Relaxed structures from a DFT study of gaseous HfF3(OH); name: trifluoro(hydroxo)hafnium

They can include metastable forms and fragments. An ion may have rearranged or come apart. Learned potentials proposed many of the starting structures.

The neutral form of HfF3(OH) (3 F, 1 H, 1 Hf and 1 O atoms, singlet), relaxed in ωB97X-D3(BJ):
6
pbc="F F F"
Hf -0.291 -0.274 0.237
F -0.645 -1.878 -0.742
F -1.945 0.631 0.555
F 0.486 -0.739 1.922
O 0.897 0.85 -0.744
H 1.498 1.409 -1.228

The cation of HfF3(OH) (3 F, 1 H, 1 Hf and 1 O atoms, charge +1, doublet), relaxed in ωB97X-D3(BJ):
6
pbc="F F F"
Hf -0.388 -0.426 0.29
F -0.77 -2.054 -0.531
F -1.873 0.684 0.474
F 0.6 -0.603 1.86
O 0.953 0.783 -1.077
H 1.478 1.615 -1.015

The anion of HfF3(OH) (3 F, 1 H, 1 Hf and 1 O atoms, charge -1, doublet), relaxed in ωB97X-D3(BJ):
6
pbc="F F F"
Hf -0.355 -0.195 0.361
F -0.654 -2.143 0.217
F -1.428 0.169 -1.285
F 0.421 -0.319 2.181
O 1.072 1.067 -0.296
H 0.945 1.422 -1.178
